Relaxed point defects in Sr3Ba3Sb2N2 (R-3m)

Each is one defect in a periodic cell, named by the atoms that it adds and removes. Nearby atoms may have rearranged, and its site needn't be the most stable one. Unless it was free, the lattice is the bulk crystal's, which may come from another functional.

Sb in place of one Sr atom (Ba15N10Sb11Sr14, charge +2, atomic moments summing to 0.5 μB), relaxed in r2SCAN:
50
Lattice="-7.5582 -4.3637 6.1996 0 13.0911 0 -11.3372 -2.1819 -6.1996" pbc="T T T"
Sr -11.145 4.2 -6.035
N -11.355 6.554 -4.778
Ba -11.479 8.855 -3.311
Ba -7.672 2.359 -3.151
Ba -9.49 -1.099 -3.119
Sb -11.363 2.212 -3.093
Ba -13.257 5.567 -3.14
Ba -5.673 5.551 -3.08
Ba -13.283 -0.966 -2.954
Ba -9.484 5.614 -2.959
Sb -7.621 8.736 -2.989
Ba -5.691 -0.958 -2.877
N -7.567 4.264 -1.503
N -3.871 10.962 -1.48
N -11.323 -2.219 -1.45
N -15.1 4.862 -0.964
Sr -16.992 -3.739 -0.338
Sr -13.103 3.068 -0.156
Sr -1.878 9.692 -0.155
Sr -13.17 -3.498 -0.112
Sb -7.619 0.09 -0.054
Sr -5.63 3.139 -0.15
Sr -9.423 9.647 -0.146
Sb -0.226 0.047 -0.015
Sb -15.122 0.091 0.004
Sr -9.395 3.195 0.029
Sr -1.807 3.199 0.011
Sb -11.242 6.608 -0.041
Sb -3.803 6.616 0.02
Sr -11.258 -0.129 0.145
Sr -3.717 -0.049 0.107
Sr -17.013 3.278 0.051
Sr -5.601 9.757 0.05
Sr -7.387 6.451 0.214
Sb -14.536 6.139 0.5
N -15.113 -5.057 0.919
N -11.362 2.196 1.376
N -3.806 2.342 1.447
N -7.515 8.712 1.437
Ba -7.813 -2.005 2.841
Sb -3.8 -2.047 2.918
Ba -3.876 4.41 2.873
Ba -11.473 4.509 2.934
Sb -11.445 -2.166 3.049
Ba -5.693 1.121 3.136
Sb -7.544 4.434 3.131
Ba -9.444 7.703 3.132
Ba -9.484 1.282 3.288
Ba -5.673 7.972 3.378
N -7.524 -0.054 4.778

Sb in place of one Sr atom (Ba15N10Sb11Sr14, charge -2, atomic moments summing to 0.5 μB), relaxed in r2SCAN:
50
Lattice="-7.5582 -4.3637 6.1996 0 13.0911 0 -11.3372 -2.1819 -6.1996" pbc="T T T"
Sr -11.558 4.256 -6.013
N -11.36 6.609 -4.743
Ba -10.878 8.924 -3.512
Ba -14.8 2.291 -3.255
Ba -13.271 -1.126 -3.224
Sb -11.233 2.139 -3.162
Ba -7.412 2.192 -3.244
Ba -9.439 5.458 -3.026
Ba -5.661 5.469 -3.01
Ba -9.39 -1.059 -2.914
Ba -13.299 5.881 -2.722
Sb -7.425 8.5 -2.684
N -11.348 -2.214 -1.499
N -15.14 4.089 -1.504
N -3.845 10.86 -1.474
N -7.569 4.294 -1.409
Sr -13.234 -3.565 -0.332
Sr -16.995 2.896 -0.269
Sr -9.611 3.184 -0.188
Sr -2.056 3.155 -0.23
Sr -3.98 -0.019 -0.079
Sb -7.589 0.052 -0.051
Sb -0.311 0.135 -0.075
Sr -17.171 -3.365 -0.025
Sb -15.14 -0.017 0.013
Sr -11.599 -0.01 -0.025
Sb -3.722 6.567 0.022
Sr -5.611 9.62 0.013
Sr -9.474 9.668 -0.004
Sr -5.833 3.183 0.113
Sb -11.093 6.521 0.063
Sr -1.935 9.882 0.086
Sr -7.471 6.46 0.19
Sr -13.479 3.682 0.315
Sb -15.33 6.942 0.336
N -15.129 -4.249 1.311
N -3.843 2.159 1.324
N -11.4 2.19 1.381
N -7.579 8.752 1.474
Sb -3.792 -1.973 2.788
Ba -7.506 -2.109 2.9
Sb -11.335 -2.203 2.991
Ba -9.415 1.061 2.974
Ba -13.282 7.347 3.007
Sb -7.515 4.36 3.129
Ba -11.119 4.289 3.161
Ba -9.416 7.664 3.15
Ba -5.624 1.208 3.257
Ba -5.517 7.922 3.608
N -7.621 0.041 4.783

Ba in place of one Sb atom (Ba16N10Sb9Sr15, charge +1, atomic moments summing to 0.7 μB), relaxed in r2SCAN:
50
Lattice="-7.5582 -4.3637 6.1996 0 13.0911 0 -11.3372 -2.1819 -6.1996" pbc="T T T"
N -11.338 6.547 -4.807
Ba -9.455 -1.135 -3.162
Ba -13.217 -1.104 -3.139
Ba -15.133 2.173 -3.076
Sb -11.363 2.172 -3.125
Ba -7.73 2.161 -3.084
Ba -13.221 5.437 -3.108
Ba -9.451 5.455 -3.119
Ba -5.759 5.568 -3.13
Sb -15.091 8.716 -3.107
Ba -11.318 8.699 -3.132
Sb -7.572 8.704 -3.105
Ba -5.755 11.824 -3.116
N -11.346 -2.174 -1.36
N -15.115 4.346 -1.425
N -7.555 4.344 -1.414
N -3.776 10.935 -1.426
Sr -13.316 -3.339 -0.161
Sr -11.304 0.109 -0.178
Sr -9.342 9.779 -0.157
Sr -17.025 -3.284 0
Sr -18.882 0.01 -0.001
Sb -15.159 -0.004 -0.029
Sb -7.556 -0.012 -0.016
Sr -17.01 3.271 -0.01
Sr -13.246 3.29 -0.005
Sr -9.497 3.332 -0.02
Sb -18.843 6.525 0.005
Sr -15.142 6.525 -0.038
Sb -11.337 6.476 -0.034
Sr -7.567 6.539 -0.015
Sb -3.773 6.599 0.008
Sr -5.633 9.736 -0.023
Sr -1.883 9.792 0.005
Sr -3.843 -0.122 0.142
Sr -5.774 3.286 0.124
Sr -1.841 3.35 0.107
N -3.767 2.158 1.333
N -15.103 -4.368 1.397
N -11.341 2.147 1.395
N -7.564 8.735 1.387
Ba -11.338 -2.217 3.068
Ba -7.383 -2.186 3.063
Ba -9.356 1.222 3.061
Ba -11.333 4.351 3.092
Sb -7.536 4.368 3.075
Ba -9.341 7.492 3.123
Ba -5.651 7.611 3.079
Ba -5.648 1.105 3.157
N -7.567 -0.01 4.771

Ba in place of one Sb atom (Ba16N10Sb9Sr15, charge +3, atomic moments summing to 0.6 μB), loosely relaxed in r2SCAN:
50
Lattice="-7.5582 -4.3637 6.1996 0 13.0911 0 -11.3372 -2.1819 -6.1996" pbc="T T T"
N -11.362 6.675 -4.814
Ba -13.27 -1.045 -3.439
Ba -9.333 5.428 -3.269
Ba -11.287 8.641 -3.331
Ba -9.305 -1.001 -3.198
Sb -11.33 2.155 -3.211
Ba -7.347 2.244 -3.189
Sb -7.592 8.752 -3.17
Ba -15.099 2.202 -3.076
Sb -14.994 8.742 -3.149
Ba -13.093 5.372 -2.996
Ba -5.607 5.626 -2.932
N -15.148 4.375 -1.485
N -3.816 10.955 -1.479
N -7.583 4.342 -1.439
Sr -9.606 3.173 -0.294
Sr -5.82 9.728 -0.289
Sr -17.128 3.329 -0.195
Sr -13.477 -3.344 -0.132
Sb -15.164 0.027 -0.094
Sb -7.562 -0.041 -0.097
Sr -15.24 6.532 -0.098
Sb -11.296 6.471 -0.107
Sr -9.464 9.691 -0.06
Sr -11.554 0.07 -0.03
Sr -1.923 3.523 0.035
Sr -7.751 6.442 0.015
Sb -3.735 6.615 -0.034
Sr -17.171 -3.232 0.081
Sr -4.031 -0.163 0.085
Sr -5.82 3.235 0.099
Sr -13.383 3.283 0.09
Sr -2.116 9.735 0.094
N -11.536 -2.253 0.871
N -3.687 2.104 1.331
N -15.231 -4.4 1.404
N -11.394 2.146 1.359
N -7.705 8.785 1.435
Ba -9.3 1.197 2.882
Ba -11.184 4.375 2.915
Ba -13.122 7.52 2.893
Ba -5.494 7.672 2.871
Ba -7.129 -2.172 3.005
Sb -7.482 4.319 3.041
Ba -10.816 -2.427 3.093
Ba -5.62 1.127 3.236
Ba -9.122 7.356 3.28
N -7.621 0.009 4.716
Sb -7.497 -4.322 6.124
Sr -7.625 2.267 6.123

Ba in place of one Sb atom (Ba16N10Sb9Sr15, charge +5), relaxed in r2SCAN:
50
Lattice="-7.5582 -4.3637 6.1996 0 13.0911 0 -11.3372 -2.1819 -6.1996" pbc="T T T"
N -11.389 6.595 -4.92
Ba -9.443 5.438 -3.144
Ba -13.232 -0.997 -3.033
Ba -11.331 8.616 -3.04
Sb -7.587 8.672 -3.011
Sb -11.456 2.219 -2.858
Ba -7.305 2.249 -2.897
Ba -13.215 5.429 -2.923
Ba -5.628 5.504 -2.94
Ba -9.299 -1.06 -2.782
N -11.312 -2.207 -1.544
N -3.844 10.99 -1.475
N -7.564 4.295 -1.438
N -15.214 4.488 -1.333
Ba -17.356 -5.279 -0.841
Sr -13.656 -3.439 -0.23
Sr -2.082 3.387 -0.183
Sr -5.819 9.787 -0.153
Sr -16.968 3.051 -0.115
Sr -9.56 3.212 -0.127
Sb -3.727 6.524 -0.061
Sr -0.275 6.79 -0.062
Sb -15.074 0.029 0.021
Sb -7.502 0.149 -0.027
Sr -13.241 3.009 0.006
Sb -11.304 6.514 0.044
Sr -7.689 6.504 -0.012
Sr -9.722 9.592 0.034
Sr -11.46 -0.183 0.113
Sr -4.038 0.026 0.078
Sr -2.148 9.696 0.075
Sr -5.804 3.261 0.24
Sr -14.703 6.147 0.411
Sr -17.139 -2.496 0.746
N -15.677 -4.566 0.898
N -3.678 2.194 1.347
N -11.297 2.098 1.443
N -7.575 8.703 1.462
Ba -7.798 -2.015 2.587
Ba -5.459 7.509 2.744
Sb -3.687 10.939 2.833
Ba -9.462 1.188 2.896
Ba -11.338 4.389 3.031
Sb -11.308 -2.201 3.073
Ba -3.745 4.272 3.06
Sb -7.545 4.357 3.135
Ba -13.047 -5.347 3.16
Ba -9.325 7.555 3.179
Ba -5.68 0.828 3.363
N -7.23 -0.756 5

Ba in place of one Sb atom (Ba16N10Sb9Sr15, charge -1, atomic moments summing to 0.7 μB), relaxed in r2SCAN:
50
Lattice="-7.5582 -4.3637 6.1996 0 13.0911 0 -11.3372 -2.1819 -6.1996" pbc="T T T"
N -11.347 6.569 -4.806
Ba -13.207 -1.106 -3.168
Ba -9.427 -1.107 -3.143
Sb -11.331 2.169 -3.124
Ba -7.564 2.16 -3.075
Ba -13.209 5.428 -3.1
Ba -9.427 5.421 -3.109
Ba -5.709 5.514 -3.108
Ba -11.291 8.694 -3.108
Sb -7.561 8.706 -3.101
N -11.371 -2.179 -1.357
N -15.11 4.342 -1.414
N -7.613 4.381 -1.383
N -3.766 10.924 -1.428
Sr -13.326 -3.338 -0.161
Sr -11.324 0.101 -0.155
Sr -9.368 9.804 -0.118
Sr -17.038 -3.268 0.024
Sb -15.146 0 -0.034
Sb -7.554 -0.016 -0.016
Sr -17.015 3.272 -0.019
Sr -13.25 3.3 0.025
Sr -9.491 3.322 -0.019
Sb -18.849 6.521 0.005
Sr -15.158 6.533 -0.033
Sb -11.34 6.48 -0.035
Sr -7.576 6.541 -0.019
Sb -3.758 6.594 0.01
Sr -5.652 9.761 -0.017
Sr -1.892 9.807 0.02
Sr -3.851 -0.103 0.111
Sr -5.755 3.269 0.078
Sr -1.867 3.368 0.052
N -3.744 2.177 1.338
N -15.145 -4.393 1.381
N -11.355 2.164 1.404
N -7.524 8.714 1.371
Ba -11.368 -2.272 3.007
Ba -7.54 -2.191 3.076
Ba -9.387 1.142 3.057
Ba -5.658 1.074 3.15
Ba -11.32 4.33 3.109
Ba -3.797 4.344 3.111
Sb -7.539 4.367 3.075
Ba -13.273 7.5 3.068
Ba -9.366 7.51 3.117
Ba -5.653 7.636 3.051
Sb -3.782 10.9 3.092
N -7.5 0.047 4.805
Sr -7.542 2.203 6.182

Ba in place of one Sb atom (Ba16N10Sb9Sr15, charge -3), relaxed in r2SCAN:
50
Lattice="-7.5582 -4.3637 6.1996 0 13.0911 0 -11.3372 -2.1819 -6.1996" pbc="T T T"
N -11.353 6.563 -4.817
Ba -9.465 -1.035 -3.159
Ba -13.224 -1.103 -3.123
Sb -11.339 2.175 -3.122
Ba -7.413 2.16 -3.078
Ba -13.23 5.436 -3.12
Ba -9.428 5.384 -3.107
Ba -5.688 5.463 -3.097
Ba -11.265 8.696 -3.097
Sb -7.573 8.681 -3.114
Ba -5.758 11.831 -3.106
N -11.361 -2.203 -1.375
N -15.096 4.321 -1.406
N -7.641 4.397 -1.368
N -3.78 10.921 -1.421
Sr -13.294 -3.34 -0.113
Sb -15.184 0.022 -0.063
Sr -11.297 0.041 -0.098
Sr -9.51 3.299 -0.061
Sr -9.335 9.817 -0.126
Sr -17.01 -3.28 -0.011
Sr -18.857 0.023 -0.02
Sb -7.555 -0.013 -0.014
Sr -3.801 -0.038 0.041
Sr -13.258 3.249 0.011
Sr -17 3.267 0
Sb -18.828 6.495 0.031
Sr -15.151 6.512 -0.028
Sb -11.356 6.481 -0.036
Sr -7.547 6.552 -0.034
Sb -3.758 6.585 0.008
Sr -1.849 9.835 -0.034
Sr -5.779 3.254 0.089
Sr -1.853 3.348 0.072
Sr -5.608 9.806 0.063
N -7.474 8.674 1.35
N -15.156 -4.444 1.358
N -11.334 2.14 1.396
N -3.747 2.179 1.357
Ba -11.354 -2.199 3.083
Ba -7.726 -2.189 3.067
Ba -5.659 0.988 3.121
Ba -9.355 1.229 3.06
Ba -11.35 4.349 3.105
Sb -7.544 4.389 3.08
Ba -3.857 4.365 3.086
Ba -9.439 7.59 3.052
Ba -5.688 7.677 3.076
Sb -3.778 10.888 3.093
N -7.511 0.056 4.821

Ba in place of one Sb atom (Ba16N10Sb9Sr15, charge +2, atomic moments summing to 0.3 μB), relaxed in r2SCAN:
50
Lattice="-7.5582 -4.3637 6.1996 0 13.0911 0 -11.3372 -2.1819 -6.1996" pbc="T T T"
N -11.358 6.687 -4.796
Ba -13.263 -1.032 -3.414
Ba -11.301 8.648 -3.319
Ba -9.313 -1.01 -3.199
Sb -11.335 2.162 -3.204
Ba -7.434 2.234 -3.16
Ba -9.317 5.459 -3.243
Sb -15.01 8.757 -3.154
Ba -15.095 2.206 -3.097
Sb -7.597 8.736 -3.139
Ba -13.09 5.373 -2.988
Ba -5.567 5.538 -2.946
N -15.132 4.371 -1.461
N -3.799 10.938 -1.452
N -7.617 4.364 -1.412
Sr -9.614 3.229 -0.26
Sr -5.791 9.714 -0.259
Sr -17.125 3.323 -0.193
Sr -13.483 -3.336 -0.144
Sb -15.16 0.035 -0.086
Sb -7.537 -0.032 -0.106
Sr -11.517 0.108 -0.081
Sr -15.24 6.53 -0.103
Sb -11.302 6.474 -0.092
Sr -9.426 9.697 -0.072
Sr -1.956 3.5 -0.044
Sr -7.721 6.456 0.014
Sb -3.728 6.612 -0.02
Sr -17.181 -3.233 0.077
Sr -4.006 -0.153 0.082
Sr -5.82 3.226 0.076
Sr -13.396 3.279 0.121
Sr -2.101 9.73 0.099
N -11.504 -2.22 0.697
N -15.231 -4.412 1.411
N -3.669 2.111 1.365
N -11.384 2.16 1.372
N -7.638 8.772 1.422
Ba -9.285 1.175 2.865
Ba -11.199 4.357 2.948
Ba -13.158 7.464 2.926
Ba -5.512 7.664 2.889
Ba -10.932 -2.518 2.962
Ba -7.205 -2.158 2.996
Sb -7.477 4.335 3.049
Ba -5.621 1.151 3.229
Ba -9.15 7.397 3.277
N -7.567 0.049 4.758
Sb -7.496 -4.314 6.125
Sr -7.613 2.238 6.153

Ba in place of one Sb atom (Ba16N10Sb9Sr15, charge +4, atomic moments summing to 0.2 μB), relaxed in r2SCAN:
50
Lattice="-7.5582 -4.3637 6.1996 0 13.0911 0 -11.3372 -2.1819 -6.1996" pbc="T T T"
N -11.385 6.509 -4.885
Ba -9.444 5.457 -3.161
Ba -11.335 8.702 -3.158
Ba -13.175 -1.04 -3.144
Ba -15.077 2.092 -3.104
Ba -13.196 5.436 -2.956
Sb -7.583 8.675 -3.011
Sb -11.451 2.194 -2.86
Ba -7.301 2.248 -2.897
Ba -5.637 5.532 -2.921
Ba -9.308 -1.079 -2.774
N -11.322 -2.229 -1.497
N -3.857 10.967 -1.506
N -7.56 4.287 -1.424
N -15.195 4.439 -1.338
Ba -17.396 -5.251 -0.808
Sr -13.644 -3.442 -0.255
Sr -2.087 3.37 -0.17
Sr -17.032 3.115 -0.119
Sr -9.577 3.205 -0.146
Sb -3.726 6.527 -0.051
Sr -0.278 6.748 -0.081
Sr -5.795 9.779 -0.147
Sb -15.076 0.03 0.009
Sb -7.48 0.143 -0.033
Sr -13.262 3.016 0.008
Sb -11.332 6.497 0.019
Sr -7.731 6.499 0.022
Sr -11.499 -0.186 0.108
Sr -3.988 0.019 0.072
Sr -9.753 9.548 0.056
Sr -2.097 9.74 0.074
Sr -5.802 3.265 0.249
Sr -14.727 6.152 0.384
Sr -17.128 -2.488 0.748
N -15.657 -4.549 0.92
N -11.298 2.087 1.449
N -3.71 2.188 1.382
N -7.587 8.698 1.471
Ba -7.785 -2.001 2.585
Ba -5.451 7.512 2.761
Sb -3.719 10.902 2.831
Ba -9.467 1.172 2.896
Ba -11.319 4.415 3.018
Ba -13.036 -5.352 3.132
Sb -11.303 -2.191 3.087
Sb -7.55 4.347 3.127
Ba -5.658 0.849 3.332
Ba -9.248 7.625 3.333
N -7.248 -0.697 5.005

Sr in place of one Sb atom (Ba15N10Sb9Sr16, charge +1, atomic moments summing to 0.5 μB), relaxed in r2SCAN:
50
Lattice="-7.5582 -4.3637 6.1996 0 13.0911 0 -11.3372 -2.1819 -6.1996" pbc="T T T"
N -11.335 6.54 -4.809
Ba -13.226 -1.1 -3.157
Ba -9.488 -1.127 -3.201
Ba -9.444 5.452 -3.157
Ba -15.118 2.165 -3.091
Sb -11.372 2.182 -3.133
Ba -7.761 2.153 -3.06
Ba -13.21 5.445 -3.098
Ba -5.744 5.628 -3.067
Sb -15.079 8.713 -3.111
Ba -11.311 8.705 -3.144
Sb -7.58 8.726 -3.101
Ba -5.78 11.827 -3.11
N -11.342 -2.172 -1.368
N -15.114 4.348 -1.425
N -7.573 4.36 -1.412
N -3.778 10.927 -1.434
Sr -13.342 -3.352 -0.214
Sr -11.303 0.128 -0.195
Sr -9.32 9.825 -0.176
Sr -17.022 -3.252 -0.005
Sb -15.094 -0.032 0.004
Sb -7.55 0.002 -0.036
Sr -17.034 3.293 -0.035
Sr -13.258 3.288 -0.003
Sr -9.498 3.356 -0.001
Sb -18.806 6.495 0.025
Sr -15.157 6.527 -0.038
Sb -11.328 6.537 -0.001
Sr -7.603 6.554 -0.004
Sb -3.782 6.61 0.012
Sr -5.613 9.759 0.007
Sr -1.901 9.79 0.016
Sr -3.798 -0.082 0.078
Sr -5.759 3.307 0.09
Sr -1.851 3.307 0.051
N -3.773 2.171 1.349
N -15.104 -4.36 1.395
N -11.344 2.162 1.39
N -7.573 8.739 1.382
Sr -11.351 -2.209 2.986
Ba -7.405 -2.207 3.093
Ba -5.661 1.103 3.121
Ba -9.391 1.18 3.054
Ba -11.312 4.378 3.088
Sb -7.528 4.357 3.096
Ba -5.634 7.614 3.055
Ba -9.306 7.515 3.172
N -7.56 -0.001 4.773
Sr -7.574 2.185 6.184

Sr in place of one Sb atom (Ba15N10Sb9Sr16, charge +3), relaxed in r2SCAN:
50
Lattice="-7.5582 -4.3637 6.1996 0 13.0911 0 -11.3372 -2.1819 -6.1996" pbc="T T T"
Sr -11.319 4.372 -6.171
N -11.334 6.545 -4.802
Ba -9.487 -1.138 -3.177
Ba -11.338 8.72 -3.161
Ba -13.228 -1.095 -3.102
Sb -11.378 2.202 -3.111
Ba -7.806 2.165 -3.077
Ba -13.225 5.458 -3.101
Ba -9.475 5.475 -3.101
Ba -5.8 5.643 -3.129
Sb -15.073 8.7 -3.102
Sb -7.592 8.714 -3.12
Ba -5.797 11.794 -3.097
Ba -15.107 2.182 -3.048
N -11.334 -2.162 -1.357
N -7.523 4.332 -1.421
N -15.12 4.352 -1.427
N -3.787 10.944 -1.435
Sr -13.322 -3.364 -0.179
Sr -11.304 0.147 -0.198
Sr -9.327 9.773 -0.192
Sr -17.007 -3.281 -0.003
Sb -15.099 -0.026 0.015
Sb -7.554 -0.003 -0.008
Sr -17.003 3.264 -0.003
Sr -13.241 3.315 0.001
Sr -9.505 3.357 -0.013
Sr -15.148 6.533 -0.038
Sr -7.552 6.545 -0.009
Sb -3.783 6.52 -0.027
Sb -11.333 6.556 0.012
Sr -5.62 9.734 -0.004
Sr -1.865 9.783 -0.005
Sr -3.818 -0.16 0.192
Sr -5.804 3.312 0.196
Sr -1.785 3.359 0.18
N -3.784 2.155 1.297
N -15.087 -4.351 1.407
N -11.33 2.14 1.403
N -7.591 8.748 1.388
Ba -7.309 -2.17 3.06
Ba -9.303 1.295 3.07
Ba -11.333 4.356 3.105
Sb -7.516 4.369 3.106
Ba -9.322 7.45 3.111
Ba -5.644 7.614 3.099
Sr -11.337 -2.18 3.153
Ba -5.62 1.138 3.187
N -7.587 -0.019 4.752
Sb -7.576 -4.34 6.168

Sr in place of one Sb atom (Ba15N10Sb9Sr16, charge +2, atomic moments summing to 0.3 μB), relaxed in r2SCAN:
50
Lattice="-7.5582 -4.3637 6.1996 0 13.0911 0 -11.3372 -2.1819 -6.1996" pbc="T T T"
Sr -11.331 4.38 -6.189
N -11.334 6.548 -4.805
Ba -9.467 -1.143 -3.172
Ba -13.229 -1.096 -3.099
Ba -15.129 2.185 -3.064
Sb -11.373 2.189 -3.108
Ba -7.782 2.164 -3.071
Ba -13.227 5.455 -3.103
Ba -9.472 5.468 -3.099
Ba -5.802 5.636 -3.135
Sb -15.08 8.716 -3.105
Ba -11.319 8.719 -3.142
Sb -7.577 8.736 -3.1
Ba -5.752 11.865 -3.094
N -11.343 -2.167 -1.369
N -7.537 4.344 -1.423
N -15.12 4.352 -1.422
N -3.777 10.941 -1.426
Sr -13.317 -3.363 -0.177
Sr -11.289 0.127 -0.179
Sr -9.348 9.799 -0.141
Sr -17.005 -3.28 -0.006
Sb -15.12 -0.016 0.01
Sb -7.553 -0.001 -0.011
Sr -17.003 3.264 -0.004
Sr -13.229 3.305 -0.014
Sr -9.486 3.349 0.01
Sr -15.13 6.526 -0.019
Sb -11.33 6.517 -0.011
Sr -7.556 6.546 -0.008
Sb -3.783 6.567 -0.007
Sr -5.635 9.735 -0.026
Sr -1.883 9.786 0.005
Sr -5.778 3.285 0.139
Sr -3.833 -0.14 0.182
Sr -1.79 3.356 0.18
N -3.774 2.163 1.32
N -15.097 -4.355 1.394
N -11.34 2.148 1.398
N -7.58 8.741 1.395
Sr -11.326 -2.186 3.135
Ba -7.325 -2.165 3.051
Ba -9.359 1.219 3.071
Ba -11.336 4.358 3.101
Sb -7.533 4.351 3.084
Ba -9.317 7.444 3.116
Ba -5.649 7.619 3.092
Ba -5.639 1.139 3.178
N -7.579 -0.015 4.771
Sb -7.559 -4.349 6.173
